Relaxed crystal structures

Sc4Te4Se (C2/m), relaxed in r2SCAN+rVV10:
{"group": "C2/m", "cell": {"a": 13.486, "b": 4.03, "c": 9.951, "beta": 120.02}, "sites": [["Sc", "4i", 0.1933, 0, 0.2946], ["Sc", "4i", 0.4088, 0, 0.0919], ["Te", "4i", 0.1946, 0, 0.7972], ["Te", "4i", 0.4024, 0, 0.5967], ["Se", "2a", 0, 0, 0]]}

Sc2BiTe (R-3m), relaxed in r2SCAN+rVV10:
{"group": "R-3m", "cell": {"a": 4.189, "c": 20.517}, "sites": [["Sc", "6c", 0, 0, 0.2507], ["Bi", "3a", 0, 0, 0], ["Te", "3b", 0, 0, 0.5]]}

Sc2PbTe (R-3m), relaxed in r2SCAN+rVV10:
{"group": "R-3m", "cell": {"a": 4.17, "c": 20.617}, "sites": [["Sc", "6c", 0, 0, 0.2536], ["Pb", "3a", 0, 0, 0], ["Te", "3b", 0, 0, 0.5]]}

Sc5SiTe4 (I4/m), relaxed in r2SCAN+rVV10:
{"group": "I4/m", "cell": {"a": 9.209, "c": 5.754}, "sites": [["Sc", "2a", 0, 0, 0], ["Sc", "8h", 0.234, 0.4074, 0], ["Si", "2b", 0, 0, 0.5], ["Te", "8h", 0.0926, 0.6947, 0]]}

Sc4SiTe3 (P2/c), relaxed in r2SCAN+rVV10:
{"group": "P2/c", "cell": {"a": 7.123, "b": 8.188, "c": 7.012, "beta": 109.18}, "sites": [["Sc", "4g", 0.2186, 0.1116, 0.0017], ["Sc", "4g", 0.229, 0.3436, 0.4752], ["Si", "2e", 0, 0.1168, 0.25], ["Te", "2e", 0, 0.6191, 0.25], ["Te", "2f", 0.5, 0.3809, 0.25], ["Te", "2f", 0.5, 0.8775, 0.25]]}

Sc4SiTe3 (Pm-3m), relaxed in r2SCAN+rVV10:
{"group": "Pm-3m", "cell": {"a": 5.764}, "sites": [["Sc", "1b", 0.5, 0.5, 0.5], ["Sc", "3d", 0.5, 0, 0], ["Si", "1a", 0, 0, 0], ["Te", "3c", 0, 0.5, 0.5]]}
